Relaxed structures: Pnma Cr3C2(001) on Fm-3m NiSi2(110)

4 cells of Cr3C2(001) on 3 of NiSi2(110), with [100] along [001]; the film is strained by +2.2% and −1.1% in the plane and −0.3% along its normal. The learned potential PET-MAD placed the film on the substrate, for up to three pairs of terminations. DFT then relaxed up to 6 Å on each side of the interface, with the rest of the substrate held and the rest of the film rigid, and the same atoms of each slab alone.

The interface (32 C, 48 Cr, 21 Ni and 42 Si atoms), relaxed in r2SCAN+rVV10:
143
Lattice="0 5.3745 0 -11.4011 0 0 0 0 38.4" pbc="T T F"
Si -9.497 1.429 7.622
Si -5.696 1.429 7.622
Si -1.896 1.429 7.622
Si -9.496 3.952 7.62
Si -5.696 3.952 7.62
Si -1.895 3.952 7.62
Ni -11.398 0.004 7.731
Ni -7.597 0.004 7.731
Ni -3.797 0.004 7.731
Si -11.399 1.353 9.519
Si -7.598 1.353 9.519
Si -3.798 1.353 9.519
Si -11.4 4.027 9.517
Si -7.599 4.027 9.517
Si -3.799 4.027 9.517
Ni -9.499 2.69 9.67
Ni -5.699 2.69 9.67
Ni -1.899 2.69 9.67
Ni -7.601 0.001 11.462
Ni -3.801 0.001 11.462
Ni 0 0.001 11.462
Si -9.5 1.33 11.468
Si -5.7 1.33 11.468
Si -1.899 1.33 11.468
Si -9.501 4.046 11.47
Si -5.701 4.046 11.47
Si -1.9 4.046 11.47
Si -7.601 1.344 13.347
Si -3.8 1.344 13.347
Si 0 1.344 13.347
Ni -9.501 2.687 13.347
Ni -5.701 2.687 13.347
Ni -1.9 2.687 13.347
Si -7.601 4.031 13.347
Si -3.8 4.031 13.347
Si 0 4.031 13.347
Ni -11.381 0.003 15.243
Ni -7.584 0.008 15.22
Ni -3.771 0.007 15.215
Si -9.479 1.336 15.24
Si -5.678 4.069 15.199
Si -5.672 1.367 15.26
Si -1.883 1.35 15.257
Si -9.483 4.017 15.261
Si -1.875 4.024 15.255
Si -7.522 1.381 17.143
Si -3.781 1.396 17.141
Ni -9.451 2.628 17.116
Ni -1.868 2.67 17.129
Ni -5.641 2.79 17.065
Si -11.355 3.986 17.141
Si -11.363 1.274 17.222
Si -7.553 4.092 17.152
Si -3.752 4.137 17.177
Si -9.326 4.068 18.938
Ni -7.479 0.097 19
Ni -3.774 0.181 19.042
Si -1.993 4.09 18.998
Si -5.598 4.195 19.011
Ni -11.345 5.201 19.033
Si -5.701 1.711 19.075
Si -9.53 1.398 19.174
Si -1.681 1.455 19.178
Cr -6.914 3.342 20.886
Cr -4.086 3.345 20.884
Cr -9.804 3.111 21.022
Cr -1.212 3.16 21
Cr -5.497 0.985 21.222
Cr -11.221 1.132 21.185
Cr -2.699 1.049 21.3
Cr -8.334 1.069 21.284
C -11.209 4.41 21.551
C -8.374 4.388 21.589
C -2.645 4.392 21.622
C -5.497 4.393 21.682
C -9.789 1.676 22.536
C -6.914 1.696 22.452
C -4.097 1.701 22.46
C -1.231 1.683 22.522
Cr -9.784 5.082 22.76
Cr -6.953 5.073 22.833
Cr -4.065 5.071 22.843
Cr -1.224 5.086 22.782
Cr -5.512 2.949 23.099
Cr -8.344 2.987 23.13
Cr -2.654 2.984 23.13
Cr -11.21 3.013 23.179
C -11.202 5.197 24.318
C -8.356 5.212 24.333
C -2.649 5.217 24.346
C -5.503 5.233 24.358
Cr -9.779 1.38 24.576
Cr -6.923 1.4 24.571
Cr -4.081 1.401 24.573
Cr -1.223 1.385 24.58
Cr -9.775 4.063 25.118
Cr -6.925 4.069 25.127
Cr -4.081 4.068 25.128
Cr -1.23 4.068 25.122
C -11.201 2.505 25.403
C -8.35 2.512 25.391
C -5.502 2.525 25.389
C -2.652 2.516 25.39
Cr -11.202 0.331 26.535
Cr -8.352 0.331 26.535
Cr -5.501 0.331 26.535
Cr -2.651 0.331 26.535
Cr -9.777 2.375 26.914
Cr -6.927 2.375 26.914
Cr -4.077 2.375 26.914
Cr -1.226 2.375 26.914
C -9.776 4.389 27.141
C -6.926 4.389 27.141
C -4.076 4.389 27.141
C -1.226 4.389 27.141
C -11.2 1.836 28.257
C -8.35 1.836 28.257
C -5.5 1.836 28.257
C -2.65 1.836 28.257
Cr -11.203 3.832 28.487
Cr -8.352 3.832 28.487
Cr -5.502 3.832 28.487
Cr -2.652 3.832 28.487
Cr -9.775 0.47 28.72
Cr -6.925 0.47 28.72
Cr -4.074 0.47 28.72
Cr -1.224 0.47 28.72
C -9.777 3.558 30.047
C -6.927 3.558 30.047
C -4.077 3.558 30.047
C -1.226 3.558 30.047
Cr -11.202 2.057 30.252
Cr -8.352 2.057 30.252
Cr -5.502 2.057 30.252
Cr -2.651 2.057 30.252
Cr -11.203 4.862 30.64
Cr -8.353 4.862 30.64
Cr -5.503 4.862 30.64
Cr -2.653 4.862 30.64
C -9.779 0.833 30.795
C -6.929 0.833 30.795
C -4.078 0.833 30.795
C -1.228 0.833 30.795

The strained slab of Pnma Cr3C2(001) alone (32 C and 48 Cr atoms), relaxed in r2SCAN+rVV10:
80
Lattice="0 5.3745 0 -11.4011 0 0 0 0 23.04" pbc="T T F"
Cr -9.698 3.172 6.674
Cr -6.848 3.172 6.675
Cr -3.998 3.171 6.675
Cr -1.148 3.172 6.675
Cr -11.124 1.141 6.876
Cr -8.274 1.141 6.876
Cr -5.423 1.141 6.877
Cr -2.573 1.141 6.877
C -11.124 4.475 7.084
C -8.274 4.475 7.084
C -5.423 4.475 7.084
C -2.573 4.475 7.084
C -9.699 1.709 8.11
C -6.848 1.709 8.111
C -3.998 1.709 8.111
C -1.148 1.709 8.111
Cr -9.699 5.106 8.368
Cr -6.848 5.106 8.368
Cr -3.998 5.106 8.368
Cr -1.148 5.106 8.368
Cr -11.124 3.05 8.718
Cr -8.274 3.05 8.718
Cr -5.423 3.05 8.718
Cr -2.573 3.05 8.718
C -11.124 5.238 9.888
C -8.274 5.238 9.888
C -5.423 5.238 9.888
C -2.573 5.238 9.888
Cr -9.699 1.427 10.158
Cr -6.848 1.427 10.158
Cr -3.998 1.427 10.158
Cr -1.148 1.427 10.158
Cr -9.699 4.106 10.703
Cr -6.848 4.106 10.703
Cr -3.998 4.106 10.703
Cr -1.148 4.106 10.703
C -11.124 2.553 10.974
C -8.274 2.553 10.974
C -5.423 2.552 10.974
C -2.573 2.553 10.974
Cr -11.124 0.358 12.113
Cr -8.274 0.358 12.113
Cr -5.423 0.358 12.113
Cr -2.573 0.358 12.113
Cr -9.699 2.402 12.492
Cr -6.849 2.402 12.492
Cr -3.999 2.402 12.492
Cr -1.148 2.402 12.492
C -9.698 4.416 12.719
C -6.848 4.416 12.719
C -3.998 4.416 12.719
C -1.147 4.416 12.719
C -11.123 1.863 13.835
C -8.272 1.863 13.835
C -5.422 1.863 13.835
C -2.572 1.863 13.835
Cr -11.125 3.859 14.066
Cr -8.274 3.859 14.066
Cr -5.424 3.859 14.066
Cr -2.574 3.859 14.066
Cr -9.697 0.497 14.299
Cr -6.847 0.497 14.299
Cr -3.996 0.497 14.299
Cr -1.146 0.497 14.299
C -9.699 3.585 15.625
C -6.849 3.585 15.625
C -3.998 3.585 15.625
C -1.148 3.585 15.625
Cr -11.124 2.084 15.831
Cr -8.274 2.084 15.831
Cr -5.424 2.084 15.831
Cr -2.574 2.084 15.831
Cr -11.125 4.89 16.219
Cr -8.275 4.89 16.219
Cr -5.425 4.89 16.219
Cr -2.575 4.89 16.219
C -9.701 0.86 16.373
C -6.851 0.86 16.373
C -4 0.86 16.373
C -1.15 0.86 16.373

The interface (32 C, 48 Cr, 21 Ni and 42 Si atoms), relaxed in r2SCAN+rVV10:
143
Lattice="0 5.3745 0 -11.4011 0 0 0 0 36" pbc="T T F"
Si -9.497 1.429 6.506
Si -5.696 1.429 6.506
Si -1.896 1.429 6.506
Si -9.496 3.952 6.503
Si -5.696 3.952 6.503
Si -1.895 3.952 6.503
Ni -11.398 0.004 6.615
Ni -7.597 0.004 6.615
Ni -3.797 0.004 6.615
Si -11.399 1.353 8.402
Si -7.598 1.353 8.402
Si -3.798 1.353 8.402
Si -11.4 4.027 8.401
Si -7.599 4.027 8.401
Si -3.799 4.027 8.401
Ni -9.499 2.69 8.554
Ni -5.699 2.69 8.554
Ni -1.899 2.69 8.554
Ni -7.601 0.001 10.346
Ni -3.801 0.001 10.346
Ni 0 0.001 10.346
Si -9.5 1.33 10.352
Si -5.7 1.33 10.352
Si -1.899 1.33 10.352
Si -9.501 4.046 10.354
Si -5.701 4.046 10.354
Si -1.9 4.046 10.354
Si -7.601 1.344 12.231
Si -3.8 1.344 12.231
Si 0 1.344 12.231
Ni -9.501 2.687 12.231
Ni -5.701 2.687 12.231
Ni -1.9 2.687 12.231
Si -7.601 4.031 12.231
Si -3.8 4.031 12.231
Si 0 4.031 12.231
Ni -7.65 0.002 14.079
Ni -3.821 0.005 14.086
Si -5.738 1.347 14.134
Si -9.548 4.022 14.14
Si -1.924 4.024 14.139
Si -5.736 4.052 14.107
Ni -0.038 0.01 14.162
Si -9.543 1.363 14.153
Si -1.928 1.364 14.154
Si -7.643 1.39 15.955
Si -3.894 1.392 15.969
Ni -5.774 2.724 16.004
Si -7.651 4.059 15.972
Si -3.895 4.059 15.979
Ni -9.57 2.688 16.066
Ni -1.969 2.691 16.055
Si -0.063 4.069 16.112
Si -0.067 1.315 16.157
Ni -7.62 0.091 17.746
Ni -3.974 0.086 17.756
Si -9.448 4.136 17.819
Si -5.8 4.133 17.837
Si -2.111 4.143 17.791
Si -9.524 1.329 17.989
Si -2.034 1.312 17.958
Si -5.797 1.434 18.022
Ni -0.081 5.337 18.071
C -5.857 2.466 19.826
Cr -7.334 3.913 19.838
C -8.733 2.52 19.949
C -0.162 2.531 19.941
Cr -4.372 3.915 19.858
C -2.983 2.536 19.966
Cr -10.187 3.88 19.99
Cr -1.529 3.89 19.994
Cr -7.343 1.226 20.202
Cr -4.366 1.234 20.221
Cr -10.182 1.269 20.325
Cr -1.547 1.279 20.326
C -5.86 5.025 20.714
C -8.713 5.118 20.712
C -3.006 5.134 20.71
C -0.156 5.159 20.719
Cr -5.863 2.872 21.803
Cr -8.702 2.872 21.906
Cr -3.018 2.872 21.923
Cr -0.16 2.866 21.966
Cr -7.281 4.929 22.141
Cr -4.442 4.928 22.148
Cr -10.13 4.932 22.196
Cr -1.591 4.936 22.198
C -7.281 1.562 22.393
C -4.444 1.563 22.397
C -10.127 1.564 22.454
C -1.594 1.565 22.459
C -8.703 4.344 23.516
C -3.02 4.344 23.517
C -0.161 4.339 23.525
C -5.863 4.351 23.509
Cr -8.692 0.981 23.73
Cr -5.864 0.986 23.707
Cr -3.032 0.981 23.733
Cr -0.16 0.978 23.748
Cr -10.121 3.012 24.103
Cr -7.268 3.022 24.072
Cr -4.458 3.021 24.076
Cr -1.6 3.013 24.106
C -10.137 0.822 25.265
C -7.287 0.822 25.265
C -4.437 0.822 25.265
C -1.586 0.822 25.265
Cr -8.713 4.643 25.522
Cr -5.863 4.643 25.522
Cr -3.012 4.643 25.522
Cr -0.162 4.643 25.522
Cr -8.712 1.972 26.062
Cr -5.862 1.972 26.062
Cr -3.011 1.972 26.062
Cr -0.161 1.972 26.062
C -10.137 3.512 26.324
C -7.287 3.512 26.324
C -4.436 3.512 26.324
C -1.586 3.512 26.324
Cr -10.138 0.315 27.494
Cr -7.287 0.315 27.494
Cr -4.437 0.315 27.494
Cr -1.587 0.315 27.494
Cr -8.712 3.644 27.89
Cr -5.862 3.644 27.89
Cr -3.012 3.644 27.89
Cr -0.161 3.644 27.89
C -8.715 1.667 28.109
C -5.865 1.667 28.109
C -3.015 1.667 28.109
C -0.165 1.667 28.109
C -10.136 4.278 29.122
C -7.286 4.278 29.122
C -4.436 4.278 29.122
C -1.585 4.278 29.122
Cr -10.142 2.218 29.367
Cr -7.292 2.218 29.367
Cr -4.442 2.218 29.367
Cr -1.591 2.218 29.367
Cr -8.71 0.199 29.553
Cr -5.86 0.199 29.553
Cr -3.01 0.199 29.553
Cr -0.16 0.199 29.553

The strained slab of Pnma Cr3C2(001) alone (32 C and 48 Cr atoms), relaxed in r2SCAN+rVV10:
80
Lattice="0 5.3745 0 -11.4011 0 0 0 0 23.04" pbc="T T F"
C -9.003 2.779 6.72
C -6.153 2.779 6.72
C -3.303 2.779 6.72
C -0.452 2.779 6.72
Cr -10.428 4.11 6.854
Cr -7.578 4.11 6.854
Cr -4.728 4.11 6.854
Cr -1.877 4.11 6.854
Cr -10.428 1.54 7.215
Cr -7.578 1.54 7.215
Cr -4.728 1.54 7.215
Cr -1.877 1.54 7.215
C -9.003 0.065 7.427
C -6.153 0.065 7.427
C -3.303 0.065 7.427
C -0.452 0.065 7.427
Cr -9.003 3.08 8.772
Cr -6.153 3.08 8.772
Cr -3.302 3.08 8.772
Cr -0.452 3.08 8.772
Cr -10.428 5.112 8.98
Cr -7.578 5.112 8.98
Cr -4.728 5.112 8.98
Cr -1.877 5.112 8.98
C -10.428 1.741 9.234
C -7.578 1.741 9.234
C -4.728 1.741 9.234
C -1.877 1.741 9.234
C -9.003 4.553 10.324
C -6.153 4.553 10.324
C -3.303 4.553 10.324
C -0.452 4.553 10.324
Cr -9.003 1.193 10.551
Cr -6.153 1.193 10.551
Cr -3.302 1.193 10.551
Cr -0.452 1.193 10.551
Cr -10.428 3.223 10.935
Cr -7.578 3.224 10.935
Cr -4.728 3.223 10.935
Cr -1.877 3.224 10.935
C -10.428 1.037 12.083
C -7.578 1.037 12.083
C -4.727 1.037 12.083
C -1.877 1.037 12.083
Cr -9.004 4.858 12.34
Cr -6.153 4.858 12.34
Cr -3.303 4.858 12.34
Cr -0.453 4.858 12.34
Cr -9.003 2.187 12.88
Cr -6.153 2.187 12.88
Cr -3.302 2.187 12.88
Cr -0.452 2.187 12.88
C -10.428 3.727 13.142
C -7.577 3.727 13.142
C -4.727 3.727 13.142
C -1.877 3.727 13.142
Cr -10.428 0.53 14.313
Cr -7.578 0.53 14.313
Cr -4.728 0.53 14.313
Cr -1.877 0.53 14.313
Cr -9.003 3.859 14.708
Cr -6.153 3.859 14.708
Cr -3.303 3.859 14.708
Cr -0.452 3.859 14.708
C -9.006 1.882 14.927
C -6.156 1.882 14.927
C -3.306 1.882 14.927
C -0.455 1.882 14.927
C -10.427 4.493 15.941
C -7.577 4.493 15.941
C -4.726 4.493 15.941
C -1.876 4.493 15.941
Cr -10.433 2.433 16.185
Cr -7.583 2.433 16.185
Cr -4.733 2.433 16.185
Cr -1.882 2.433 16.185
Cr -9.001 0.414 16.372
Cr -6.151 0.414 16.372
Cr -3.301 0.414 16.372
Cr -0.45 0.414 16.372
